Relaxed structures from a DFT study of the reaction C2H5* → C2H5(g) (desorption of a radical) at a surface N atom on otherwise H-covered GaN(000-1)

They can include metastable forms and reference structures, such as a clean host or a free molecule. Learned potentials proposed many of the starting structures, and made any amorphous part.

A slab (C2Ga48H31N51), relaxed in r2SCAN+rVV10 with the first 45 atoms held:
132
Lattice="11.0051 0 0 -5.5026 9.5307 0 0 0 27.5" pbc="T T F"
H 0.884 0.057 6
H 2.359 0.795 6
H 7.762 2.325 6
H 6.386 3.234 6
H 7.861 3.972 6
H 2.26 5.502 6
H 0.884 6.411 6
H 2.359 7.149 6
H -3.243 8.679 6
N 1.834 0 6.337
N 7.337 3.177 6.337
N 1.834 6.354 6.337
H 7.337 0 6.707
H -0.917 1.588 6.707
H 4.586 1.588 6.707
H 1.834 3.177 6.707
H -0.917 4.765 6.707
H 4.585 4.765 6.707
H -3.668 6.354 6.707
H -0.917 7.942 6.707
H 4.585 7.942 6.707
Ga 1.834 0 8.277
Ga 7.337 0 8.277
Ga -0.917 1.588 8.277
Ga 4.586 1.588 8.277
Ga 1.834 3.177 8.277
Ga 7.337 3.177 8.277
Ga -0.917 4.765 8.277
Ga 4.585 4.765 8.277
Ga -3.668 6.354 8.277
Ga 1.834 6.354 8.277
Ga -0.917 7.942 8.277
Ga 4.585 7.942 8.277
N 3.668 0 8.915
N 9.171 0 8.915
N 0.917 1.588 8.915
N 6.42 1.588 8.915
N -1.834 3.177 8.915
N 3.668 3.177 8.915
N 0.917 4.765 8.915
N 6.42 4.765 8.915
N -1.834 6.354 8.915
N 3.668 6.354 8.915
N -4.585 7.942 8.915
N 0.917 7.942 8.915
Ga 9.17 0 10.848
Ga 3.669 3.177 10.849
Ga -1.833 6.353 10.849
Ga 3.665 0.001 10.863
Ga 0.92 1.585 10.863
Ga 6.421 1.593 10.864
Ga 9.166 3.178 10.863
Ga 0.92 4.77 10.863
Ga 6.421 4.761 10.864
Ga 3.663 6.352 10.865
Ga -4.583 7.946 10.862
Ga 0.92 7.938 10.863
N 1.835 0 11.513
N 7.336 0 11.502
N -0.917 1.589 11.499
N 4.585 1.59 11.508
N 1.835 3.178 11.503
N 7.337 3.176 11.515
N -0.916 4.765 11.505
N 4.585 4.764 11.508
N -3.668 6.354 11.5
N 1.833 6.353 11.518
N -0.917 7.943 11.502
N 4.586 7.942 11.5
Ga 7.325 0.001 13.442
Ga -0.915 1.598 13.438
Ga 1.827 3.18 13.443
Ga -0.909 4.756 13.447
Ga 7.328 6.353 13.44
Ga 4.591 7.934 13.438
Ga -0.911 7.952 13.442
Ga 4.587 1.584 13.451
Ga 7.338 3.176 13.465
Ga 4.588 4.77 13.451
Ga 1.833 6.352 13.469
Ga -3.666 9.528 13.461
N 3.677 0 14.1
N 9.17 0 14.089
N 0.913 1.596 14.083
N 6.415 1.583 14.102
N -1.825 3.177 14.1
N 3.661 3.177 14.119
N 0.916 4.755 14.112
N 6.418 4.772 14.093
N -1.832 6.354 14.092
N 3.676 6.356 14.095
N 0.913 7.949 14.098
N 6.416 7.935 14.095
Ga 9.172 0.002 16.004
Ga 0.957 1.531 16.025
Ga 3.651 3.177 16.047
Ga 6.461 4.702 16.045
Ga -1.829 6.354 16.007
Ga 3.597 6.358 16.047
Ga 3.594 0.001 16.054
Ga 6.457 1.658 16.058
Ga 9.097 3.177 16.056
Ga 0.966 4.817 16.072
Ga 0.956 7.879 16.052
Ga -4.545 8.01 16.05
N 7.337 0.002 16.635
N -0.911 1.59 16.626
N 4.588 1.585 16.649
N -0.912 4.764 16.641
N 4.596 4.776 16.621
N -3.666 6.357 16.632
N -0.914 7.945 16.637
N 4.589 7.944 16.633
N 1.832 0.008 16.681
N 1.823 3.165 16.73
N 7.338 3.181 16.694
N 1.838 6.358 16.691
H 10.095 1.565 17.645
H 4.598 4.778 17.638
H 7.36 0 17.654
H 4.586 1.588 17.669
H -0.94 4.788 17.66
H -3.648 6.353 17.652
H -0.924 7.926 17.656
H 4.578 7.961 17.652
C 1.684 3.022 18.21
H 1.865 1.973 18.481
H 0.638 3.227 18.478
H 2.487 4.962 18.748
H 3.62 3.607 19.001
C 2.573 3.918 19.06
H 2.277 3.838 20.109

A slab (C2Ga48H31N51), relaxed in r2SCAN+rVV10 with the first 45 atoms held:
132
Lattice="11.0051 0 0 -5.5026 9.5307 0 0 0 27.5" pbc="T T F"
H 0.884 0.057 6
H 2.359 0.795 6
H 7.762 2.325 6
H 6.386 3.234 6
H 7.861 3.972 6
H 2.26 5.502 6
H 0.884 6.411 6
H 2.359 7.149 6
H -3.243 8.679 6
N 1.834 0 6.337
N 7.337 3.177 6.337
N 1.834 6.354 6.337
H 7.337 0 6.707
H -0.917 1.588 6.707
H 4.586 1.588 6.707
H 1.834 3.177 6.707
H -0.917 4.765 6.707
H 4.585 4.765 6.707
H -3.668 6.354 6.707
H -0.917 7.942 6.707
H 4.585 7.942 6.707
Ga 1.834 0 8.277
Ga 7.337 0 8.277
Ga -0.917 1.588 8.277
Ga 4.586 1.588 8.277
Ga 1.834 3.177 8.277
Ga 7.337 3.177 8.277
Ga -0.917 4.765 8.277
Ga 4.585 4.765 8.277
Ga -3.668 6.354 8.277
Ga 1.834 6.354 8.277
Ga -0.917 7.942 8.277
Ga 4.585 7.942 8.277
N 3.668 0 8.915
N 9.171 0 8.915
N 0.917 1.588 8.915
N 6.42 1.588 8.915
N -1.834 3.177 8.915
N 3.668 3.177 8.915
N 0.917 4.765 8.915
N 6.42 4.765 8.915
N -1.834 6.354 8.915
N 3.668 6.354 8.915
N -4.585 7.942 8.915
N 0.917 7.942 8.915
Ga 9.17 0 10.848
Ga 3.669 3.177 10.849
Ga -1.833 6.353 10.849
Ga 3.665 0.001 10.863
Ga 0.92 1.585 10.863
Ga 6.421 1.593 10.864
Ga 9.166 3.178 10.862
Ga 0.92 4.77 10.863
Ga 6.421 4.761 10.864
Ga 3.663 6.352 10.864
Ga -4.583 7.946 10.861
Ga 0.92 7.938 10.863
N 1.835 0 11.514
N 7.336 0 11.502
N -0.917 1.589 11.5
N 4.585 1.59 11.509
N 1.835 3.178 11.503
N 7.337 3.176 11.516
N -0.916 4.765 11.505
N 4.585 4.764 11.508
N -3.668 6.354 11.501
N 1.833 6.353 11.518
N -0.917 7.943 11.502
N 4.586 7.942 11.5
Ga 7.325 0.001 13.442
Ga -0.915 1.598 13.438
Ga 1.827 3.18 13.443
Ga -0.909 4.756 13.446
Ga 7.328 6.353 13.44
Ga 4.591 7.934 13.438
Ga -0.912 7.952 13.442
Ga 4.587 1.584 13.452
Ga 7.338 3.176 13.465
Ga 4.588 4.77 13.451
Ga 1.833 6.352 13.469
Ga -3.666 9.528 13.461
N 3.677 0 14.1
N 9.17 0 14.089
N 0.913 1.596 14.084
N 6.415 1.583 14.102
N -1.825 3.177 14.1
N 3.661 3.177 14.12
N 0.916 4.755 14.112
N 6.418 4.772 14.094
N -1.833 6.354 14.092
N 3.676 6.356 14.095
N 0.913 7.95 14.098
N 6.416 7.935 14.096
Ga 9.172 0.002 16.004
Ga 0.957 1.531 16.026
Ga 3.651 3.177 16.047
Ga 6.461 4.702 16.046
Ga -1.829 6.354 16.007
Ga 3.597 6.358 16.047
Ga 3.594 0.001 16.055
Ga 6.457 1.658 16.058
Ga 9.098 3.177 16.056
Ga 0.965 4.818 16.072
Ga 0.956 7.879 16.052
Ga -4.546 8.01 16.05
N 7.336 0.002 16.635
N -0.911 1.59 16.627
N 4.588 1.585 16.65
N -0.912 4.764 16.642
N 4.596 4.777 16.622
N -3.666 6.357 16.633
N -0.914 7.945 16.637
N 4.589 7.944 16.633
N 1.832 0.008 16.681
N 1.822 3.166 16.73
N 7.339 3.181 16.693
N 1.838 6.358 16.69
H 10.094 1.564 17.646
H 4.597 4.779 17.64
H 7.36 0 17.655
H 4.586 1.589 17.67
H -0.939 4.788 17.661
H -3.648 6.353 17.652
H -0.923 7.926 17.656
H 4.577 7.961 17.653
C 1.684 3.02 18.21
H 1.891 1.977 18.482
H 0.632 3.197 18.475
H 2.438 4.983 18.743
H 3.599 3.658 19.017
C 2.544 3.943 19.063
H 2.24 3.863 20.109

A slab (Ga48H26N51, net moment 1 μB), relaxed in r2SCAN+rVV10 with the first 45 atoms held:
125
Lattice="11.0051 0 0 -5.5026 9.5307 0 0 0 27.5" pbc="T T F"
H 0.884 0.057 6
H 2.359 0.795 6
H 7.762 2.325 6
H 6.386 3.234 6
H 7.861 3.972 6
H 2.26 5.502 6
H 0.884 6.411 6
H 2.359 7.149 6
H -3.243 8.679 6
N 1.834 0 6.337
N 7.337 3.177 6.337
N 1.834 6.354 6.337
H 7.337 0 6.707
H -0.917 1.588 6.707
H 4.586 1.588 6.707
H 1.834 3.177 6.707
H -0.917 4.765 6.707
H 4.585 4.765 6.707
H -3.668 6.354 6.707
H -0.917 7.942 6.707
H 4.585 7.942 6.707
Ga 1.834 0 8.277
Ga 7.337 0 8.277
Ga -0.917 1.588 8.277
Ga 4.586 1.588 8.277
Ga 1.834 3.177 8.277
Ga 7.337 3.177 8.277
Ga -0.917 4.765 8.277
Ga 4.585 4.765 8.277
Ga -3.668 6.354 8.277
Ga 1.834 6.354 8.277
Ga -0.917 7.942 8.277
Ga 4.585 7.942 8.277
N 3.668 0 8.915
N 9.171 0 8.915
N 0.917 1.588 8.915
N 6.42 1.588 8.915
N -1.834 3.177 8.915
N 3.668 3.177 8.915
N 0.917 4.765 8.915
N 6.42 4.765 8.915
N -1.834 6.354 8.915
N 3.668 6.354 8.915
N -4.585 7.942 8.915
N 0.917 7.942 8.915
Ga 9.171 0 10.849
Ga -1.834 6.354 10.849
Ga 3.663 -0.001 10.862
Ga 0.92 1.585 10.864
Ga 6.423 1.593 10.862
Ga 3.667 3.177 10.85
Ga 9.166 3.177 10.863
Ga 0.92 4.769 10.864
Ga 6.423 4.761 10.862
Ga 3.663 6.354 10.862
Ga -4.584 7.946 10.863
Ga 0.919 7.938 10.863
N 1.834 -0.001 11.516
N 7.336 0 11.503
N -0.918 1.589 11.503
N 4.586 1.587 11.5
N 1.834 3.177 11.507
N 7.337 3.177 11.517
N -0.918 4.765 11.503
N 4.586 4.767 11.5
N -3.669 6.354 11.503
N 1.834 6.354 11.516
N -0.917 7.942 11.503
N 4.585 7.942 11.503
Ga 7.326 0 13.443
Ga -0.917 1.597 13.443
Ga 4.594 1.575 13.439
Ga -0.917 4.757 13.443
Ga 4.594 4.778 13.439
Ga 7.326 6.353 13.443
Ga 4.59 7.934 13.444
Ga -0.913 7.951 13.444
Ga 1.825 3.177 13.453
Ga 7.336 3.177 13.468
Ga 1.835 6.358 13.466
Ga -3.667 9.526 13.466
N 3.676 0 14.101
N 9.169 -0.001 14.095
N 0.909 1.588 14.095
N 6.417 1.581 14.101
N -1.827 3.177 14.102
N 3.679 3.177 14.08
N 0.909 4.766 14.095
N 6.417 4.773 14.101
N -1.836 6.355 14.095
N 3.676 6.354 14.101
N 6.415 7.933 14.1
N 0.912 7.951 14.1
Ga 3.682 3.177 16.006
Ga -1.839 6.356 16.012
Ga 3.664 9.528 16.012
Ga 3.59 0.002 16.057
Ga 0.944 1.505 16.069
Ga 6.457 1.654 16.057
Ga 9.097 3.177 16.058
Ga 6.457 4.7 16.057
Ga 0.944 4.848 16.069
Ga 3.59 6.351 16.057
Ga 0.95 7.883 16.055
Ga -4.552 8.001 16.055
N 1.822 3.177 16.445
N 7.332 0.001 16.64
N 4.586 1.586 16.639
N 10.082 1.586 16.643
N -0.923 4.768 16.643
N 4.586 4.768 16.639
N 7.332 6.352 16.64
N -0.92 7.946 16.637
N 4.583 7.938 16.637
N 7.337 3.177 16.693
N 1.832 6.365 16.696
N -3.67 9.519 16.696
H 7.352 0 17.659
H 4.57 1.608 17.658
H 10.071 1.571 17.662
H 4.57 4.745 17.658
H -0.934 4.783 17.662
H -3.653 6.354 17.659
H -0.929 7.929 17.657
H 4.574 7.956 17.657
